Relaxed structures from a DFT study of gaseous Zn(OEt)2; name: diethoxozinc

They can include metastable forms and fragments. An ion may have rearranged or come apart. Learned potentials proposed many of the starting structures.

The neutral form of Zn(OEt)2 (4 C, 10 H, 2 O and 1 Zn atoms, singlet), relaxed in ωB97X-D3(BJ):
17
pbc="F F F"
Zn -0.741 -0.251 1.147
C 2.099 -0.792 0.254
C 1.609 -1.746 1.336
O 0.215 -1.687 1.548
H 1.596 -0.999 -0.705
H 1.897 0.259 0.535
H 3.186 -0.882 0.095
H 2.145 -1.534 2.282
H 1.868 -2.783 1.052
C -1.28 1.067 -1.525
C -2.203 1.547 -0.412
O -1.78 1.157 0.877
H -1.244 -0.038 -1.558
H -1.624 1.409 -2.515
H -0.255 1.444 -1.372
H -3.229 1.176 -0.603
H -2.257 2.652 -0.435

The cation of Zn(OEt)2 (4 C, 10 H, 2 O and 1 Zn atoms, charge +1, doublet), relaxed in ωB97X-D3(BJ):
17
pbc="F F F"
Zn -0.028 -0.07 0.097
C -0.522 -1.857 2.193
C -0.051 -2.639 0.978
O 0.228 -1.78 -0.13
H 0.26 -1.144 2.524
H -1.459 -1.309 1.964
H -0.743 -2.502 3.058
H -0.819 -3.365 0.662
H 0.868 -3.201 1.212
C 0.539 1.852 -2.23
C 0.06 2.579 -0.999
O -0.227 1.813 0.099
H -0.225 1.145 -2.594
H 0.74 2.564 -3.044
H 1.48 1.311 -2.028
H -0.85 3.223 -1.146
H 0.752 3.379 -0.616

The anion of Zn(OEt)2 (4 C, 10 H, 2 O and 1 Zn atoms, charge -1, doublet), relaxed in ωB97X-D3(BJ):
17
pbc="F F F"
Zn -1.307 -0.426 1.251
C 2.383 -0.915 1.237
C 1.227 -1.786 0.729
O 0.183 -1.037 0.213
H 2.745 -0.257 0.429
H 2.035 -0.272 2.063
H 3.23 -1.527 1.601
H 0.908 -2.452 1.566
H 1.632 -2.47 -0.055
C -1.017 1.857 -1.238
C -2.227 0.934 -1.057
O -2.523 0.674 0.278
H -0.116 1.369 -0.83
H -0.836 2.085 -2.306
H -1.18 2.807 -0.699
H -2.028 0.002 -1.636
H -3.109 1.412 -1.547
